Relaxed structures: Pm-3m VRh3(111) on R-3 MnTiO3(0001)

1 cell of VRh3(111) on 1 of MnTiO3(0001), with [01-1] along [1-210]; the film is strained by −4.1% and −4.1% in the plane and +2.3% along its normal. The learned potential PET-MAD placed the film on the substrate, for up to three pairs of terminations. DFT then relaxed up to 6 Å on each side of the interface, with the rest of the substrate held and the rest of the film rigid, and the same atoms of each slab alone.

The interface (8 Mn, 24 O, 18 Rh, 8 Ti and 6 V atoms), relaxed in r2SCAN+rVV10:
64
Lattice="5.113 0 0 -2.5565 4.428 0 0 0 43.2" pbc="T T F"
Mn 2.553 4.427 6.514
O 1.883 0.045 6.79
O 4.13 1.609 6.789
O 1.65 2.772 6.792
Ti -0.003 2.952 7.59
Ti 2.553 1.476 8.107
O 0.862 1.614 8.96
O -1.589 2.873 8.96
O 0.726 4.368 8.959
Mn 0 0.001 9.892
Mn 0 2.953 10.462
O 1.557 0.114 11.361
O 4.236 1.292 11.361
O 1.876 3.022 11.361
Ti 2.557 1.476 12.193
Ti 0 0 12.742
O 3.433 0.184 13.575
O 0.999 1.363 13.575
O 3.237 2.881 13.575
Mn 0 2.952 14.474
Mn 2.557 1.476 15.176
O -0.68 1.546 16.075
O 1.557 3.066 16.075
O -0.877 4.244 16.075
Ti 0 0 16.908
Ti 0 2.952 17.457
O 0.68 1.405 18.29
O -1.679 3.136 18.29
O 0.999 4.314 18.29
Mn 2.56 1.481 19.147
Mn 0.017 0.008 19.873
O -0.921 1.624 20.741
O 1.712 2.76 20.74
O 1.885 0.092 20.762
Ti 0.056 3.025 21.634
Ti 2.676 1.517 22.059
O 0.825 4.427 22.821
O -1.478 2.86 22.89
O 1.02 1.795 23.106
Mn 0.109 0.002 23.605
V 0.867 2.242 25.008
Rh 3.758 2.265 25.487
Rh 1.877 0.325 25.824
Rh 1.878 4.185 25.941
Rh 1.895 2.157 27.743
Rh -0.651 2.1 28.006
V -1.871 4.312 28.019
Rh 0.583 4.35 28.143
Rh 0.688 1.331 30.15
V 3.248 1.358 30.162
Rh 1.953 3.543 30.22
Rh -0.605 3.537 30.262
Rh 1.956 0.602 32.431
Rh 4.513 0.603 32.432
V 0.678 2.819 32.366
Rh 3.234 2.817 32.431
Rh -0.596 2.079 34.625
Rh 1.95 2.083 34.625
Rh 0.673 4.287 34.625
V -1.881 4.294 34.784
V 3.233 1.346 36.681
Rh 0.682 1.329 36.852
Rh -0.622 3.556 36.851
Rh 1.958 3.571 36.852

The strained slab of Pm-3m VRh3(111) alone (18 Rh and 6 V atoms), relaxed in r2SCAN+rVV10:
24
Lattice="5.113 0 0 -2.5565 4.428 0 0 0 25.6" pbc="T T F"
Rh 1.982 0.633 7.241
Rh 4.559 0.635 7.242
Rh 3.271 2.866 7.241
V 0.701 2.862 7.447
V -1.835 4.326 9.252
Rh -0.566 2.111 9.5
Rh 2 2.111 9.509
Rh 0.718 4.335 9.501
Rh 0.706 1.378 11.688
Rh -0.576 3.599 11.676
Rh 1.988 3.599 11.688
V 3.259 1.385 11.777
V 0.713 2.856 13.843
Rh 1.991 0.64 13.908
Rh 4.548 0.64 13.909
Rh 3.269 2.854 13.909
Rh -0.561 2.117 16.102
Rh 1.985 2.121 16.102
Rh 0.708 4.324 16.102
V -1.846 4.332 16.261
V 3.269 1.384 18.158
Rh 0.718 1.366 18.329
Rh -0.586 3.594 18.328
Rh 1.993 3.608 18.329
